Relaxed point defects in SiC (R3m)

Each is one defect in a periodic cell, named by the atoms that it adds and removes. Nearby atoms may have rearranged, and its site needn't be the most stable one. Unless it was free, the lattice is the bulk crystal's, which may come from another functional.

One interstitial Ne atom (C152NeSi152), relaxed in r2SCAN:
305
Lattice="-10.7765 -7.9994 0 1.5395 -13.3324 0 -3.079 -1.7777 20.1368" pbc="T T T"
C -7.697 -18.666 1.864
C -9.238 -16 1.863
C -6.16 -15.998 1.867
C -3.079 -16 1.865
C -7.702 -13.332 1.869
C -4.621 -13.333 1.868
C -1.538 -13.333 1.867
C -9.238 -10.666 1.865
C -6.159 -10.667 1.865
C -3.079 -10.668 1.864
C 0 -10.667 1.863
C -10.774 -7.998 1.869
C -7.697 -8 1.865
C -4.618 -8.004 1.869
C -1.54 -8.001 1.863
C -6.158 -5.336 1.867
C -3.08 -5.336 1.868
C -0.001 -5.333 1.864
C -1.538 -2.666 1.868
Si -9.237 -17.777 2.494
Si -6.159 -17.778 2.495
Si -7.7 -15.111 2.497
Si -4.62 -15.111 2.497
Si -1.539 -15.111 2.497
Si -9.239 -12.444 2.497
Si -6.161 -12.444 2.498
Si -3.079 -12.444 2.496
Si 0.001 -12.443 2.497
Si -10.775 -9.777 2.498
Si -7.698 -9.778 2.496
Si -4.619 -9.78 2.497
Si -1.54 -9.779 2.495
Si -9.236 -7.111 2.497
Si -6.158 -7.114 2.497
Si -3.079 -7.114 2.497
Si -0.001 -7.112 2.494
Si -4.619 -4.446 2.497
Si -1.54 -4.445 2.496
C -9.237 -17.778 4.387
C -6.158 -17.777 4.386
C -7.698 -15.111 4.388
C -4.618 -15.111 4.389
C -1.54 -15.111 4.389
C -9.238 -12.444 4.388
C -6.159 -12.445 4.389
C -3.079 -12.445 4.388
C 0 -12.444 4.389
C -10.776 -9.777 4.389
C -7.697 -9.778 4.388
C -4.618 -9.779 4.389
C -1.54 -9.778 4.387
C -9.236 -7.111 4.388
C -6.158 -7.112 4.389
C -3.079 -7.112 4.389
C 0 -7.111 4.387
C -4.618 -4.445 4.389
C -1.54 -4.445 4.387
Si -7.697 -18.666 5.012
Si -9.238 -16 5.011
Si -6.159 -16 5.013
Si -3.08 -16 5.013
Si -10.778 -13.333 5.012
Si -7.699 -13.334 5.012
Si -4.62 -13.333 5.013
Si -1.541 -13.333 5.013
Si -9.238 -10.667 5.013
Si -6.159 -10.667 5.013
Si -3.08 -10.667 5.013
Si -0.001 -10.667 5.012
Si -10.776 -7.999 5.012
Si -7.698 -8 5.012
Si -4.619 -8 5.013
Si -1.54 -8 5.012
Si -6.159 -5.334 5.013
Si -3.08 -5.334 5.013
Si -1.54 -2.667 5.013
C -7.697 -18.666 6.897
C -9.238 -16 6.897
C -6.158 -15.999 6.898
C -3.079 -15.999 6.899
C -10.778 -13.333 6.898
C -7.698 -13.333 6.898
C -4.619 -13.333 6.899
C -1.539 -13.333 6.899
C -9.237 -10.667 6.898
C -6.158 -10.667 6.899
C -3.079 -10.667 6.899
C 0 -10.667 6.898
C -10.776 -8 6.898
C -7.697 -8.001 6.898
C -4.618 -8 6.899
C -1.54 -8 6.898
C -6.158 -5.334 6.898
C -3.079 -5.334 6.899
C -1.539 -2.666 6.898
Si -9.236 -19.554 7.525
Si -10.777 -16.888 7.524
Si -7.698 -16.888 7.524
Si -4.619 -16.888 7.525
Si -9.239 -14.222 7.523
Si -6.159 -14.222 7.526
Si -3.079 -14.221 7.524
Si 0.001 -14.22 7.524
Si -10.777 -11.555 7.525
Si -7.698 -11.556 7.525
Si -4.619 -11.555 7.526
Si -1.539 -11.555 7.526
Si -9.236 -8.889 7.524
Si -6.158 -8.89 7.525
Si -3.079 -8.889 7.526
Si -7.698 -6.222 7.524
Si -4.619 -6.222 7.525
Si -1.541 -6.223 7.524
Si -3.079 -3.555 7.524
C -9.234 -19.554 9.412
C -10.778 -16.888 9.409
C -7.697 -16.888 9.41
C -4.617 -16.887 9.411
C -9.239 -14.221 9.409
C -6.158 -14.222 9.413
C -3.076 -14.219 9.41
C 0.004 -14.22 9.411
C -10.776 -11.555 9.412
C -7.697 -11.558 9.411
C -4.617 -11.556 9.413
C -1.538 -11.555 9.413
C -9.235 -8.891 9.41
C -6.156 -8.891 9.41
C -3.079 -8.889 9.413
C -7.696 -6.222 9.41
C -4.618 -6.222 9.413
C -1.541 -6.221 9.411
C -3.077 -3.554 9.41
Si -10.773 -20.441 10.039
Si -9.237 -17.774 10.036
Si -6.157 -17.777 10.04
Si -10.779 -15.109 10.034
Si -7.7 -15.111 10.036
Si -4.615 -15.11 10.036
Si -1.535 -15.107 10.034
Si -9.237 -12.445 10.038
Si -6.157 -12.446 10.04
Si -3.077 -12.443 10.04
Si -10.773 -9.777 10.038
Si -7.695 -9.782 10.034
Si -4.617 -9.779 10.04
Si -1.539 -9.777 10.04
Si -9.234 -7.113 10.036
Si -6.158 -7.113 10.036
Si -3.08 -7.111 10.039
Si -4.616 -4.442 10.036
Si -1.539 -4.443 10.038
C -10.77 -20.44 11.928
C -9.24 -17.773 11.921
C -6.155 -17.776 11.926
C -10.785 -15.105 11.918
C -7.702 -15.107 11.921
C -4.61 -15.106 11.921
C -1.527 -15.103 11.919
C -9.237 -12.446 11.926
C -6.155 -12.448 11.928
C -3.074 -12.442 11.928
C -10.771 -9.778 11.926
C -7.694 -9.789 11.919
C -4.616 -9.781 11.928
C -1.54 -9.776 11.928
C -9.233 -7.118 11.921
C -6.155 -7.118 11.921
C -3.081 -7.109 11.928
C -4.61 -4.44 11.921
C -1.538 -4.441 11.926
Si -7.702 -18.669 12.546
Si -9.249 -15.991 12.534
Si -6.156 -15.991 12.546
Si -3.063 -15.99 12.533
Si -7.694 -8.015 12.534
Si -6.148 -5.337 12.546
Si -10.777 -18.662 12.555
Si -10.778 -13.33 12.553
Si -7.698 -13.333 12.555
Si -4.612 -13.332 12.555
Si -1.532 -13.328 12.554
Si -12.309 -10.663 12.553
Si -9.234 -10.67 12.553
Si -6.154 -10.672 12.554
Si -3.076 -10.666 12.557
Si -10.772 -8.001 12.555
Si -4.618 -8.004 12.555
Si -1.543 -7.998 12.554
Si -3.076 -5.331 12.555
C -10.78 -18.659 14.444
C -7.723 -18.681 14.419
C -9.286 -15.968 14.418
C -6.155 -15.965 14.419
C -3.023 -15.968 14.418
C -10.781 -13.326 14.442
C -7.702 -13.328 14.444
C -4.608 -13.33 14.445
C -1.529 -13.323 14.443
C -12.304 -10.662 14.442
C -9.236 -10.675 14.442
C -6.152 -10.677 14.443
C -3.077 -10.666 14.446
C -7.695 -8.059 14.418
C -10.774 -8.006 14.444
C -4.618 -8.008 14.445
C -1.549 -7.997 14.443
C -6.127 -5.349 14.419
C -3.07 -5.328 14.444
Si -7.786 -16.834 15.037
Si -4.524 -16.834 15.038
Si -7.695 -6.326 15.037
Si -9.244 -19.558 15.07
Si -10.796 -16.883 15.078
Si -12.315 -14.219 15.077
Si -9.248 -14.203 15.078
Si -6.156 -14.21 15.07
Si -3.062 -14.204 15.078
Si -10.774 -11.554 15.077
Si -7.696 -11.556 15.077
Si -4.612 -11.558 15.076
Si -1.536 -11.548 15.076
Si -12.311 -8.887 15.077
Si -9.243 -8.907 15.078
Si -6.148 -8.909 15.078
Si -3.082 -8.89 15.076
Si -4.607 -6.227 15.07
Si -3.055 -3.552 15.078
Ne -6.156 -17.776 15.909
C -9.251 -19.562 16.969
C -10.791 -16.883 16.972
C -7.767 -16.847 17.002
C -4.545 -16.846 17.003
C -12.313 -14.221 16.971
C -9.246 -14.209 16.972
C -6.156 -14.203 16.969
C -3.065 -14.21 16.972
C -10.775 -11.554 16.972
C -7.697 -11.553 16.971
C -4.614 -11.556 16.97
C -1.539 -11.55 16.97
C -12.315 -8.889 16.971
C -9.241 -8.903 16.972
C -6.153 -8.904 16.972
C -3.081 -8.89 16.97
C -7.696 -6.303 17.002
C -4.602 -6.231 16.969
C -3.062 -3.552 16.972
Si -10.78 -18.662 17.596
Si -7.726 -18.683 17.621
Si -12.323 -15.998 17.598
Si -9.272 -15.977 17.622
Si -6.156 -15.964 17.621
Si -3.04 -15.978 17.622
Si -10.78 -13.327 17.599
Si -7.7 -13.328 17.597
Si -4.61 -13.329 17.596
Si -1.532 -13.325 17.598
Si -12.307 -10.664 17.599
Si -9.237 -10.673 17.599
Si -6.153 -10.674 17.598
Si -3.078 -10.666 17.596
Si -10.777 -8.005 17.597
Si -7.696 -8.042 17.622
Si -4.617 -8.007 17.596
Si -6.126 -5.35 17.621
Si -3.071 -5.331 17.597
C -12.312 -21.329 19.487
C -10.778 -18.664 19.485
C -7.701 -18.668 19.5
C -12.32 -15.998 19.487
C -9.25 -15.991 19.504
C -6.157 -15.994 19.5
C -3.065 -15.991 19.505
C -10.779 -13.331 19.488
C -7.698 -13.332 19.486
C -4.615 -13.332 19.485
C -12.313 -10.664 19.488
C -9.236 -10.669 19.488
C -6.156 -10.671 19.487
C -3.078 -10.666 19.483
C -10.775 -8.001 19.486
C -7.696 -8.015 19.504
C -4.618 -8.002 19.485
C -6.153 -5.336 19.499
C -3.077 -5.332 19.486
Si -10.774 -20.442 20.114
Si -12.317 -17.776 20.113
Si -9.243 -17.774 20.119
Si -6.157 -17.777 20.116
Si -10.784 -15.107 20.122
Si -7.703 -15.106 20.12
Si -4.612 -15.107 20.119
Si -12.315 -12.442 20.115
Si -9.238 -12.445 20.115
Si -6.157 -12.447 20.114
Si -3.077 -12.443 20.113
Si -13.848 -9.772 20.123
Si -10.774 -9.778 20.114
Si -7.696 -9.787 20.122
Si -4.618 -9.78 20.113
Si -9.237 -7.118 20.119
Si -6.156 -7.118 20.12
Si -3.081 -7.11 20.114
Si -4.612 -4.442 20.12
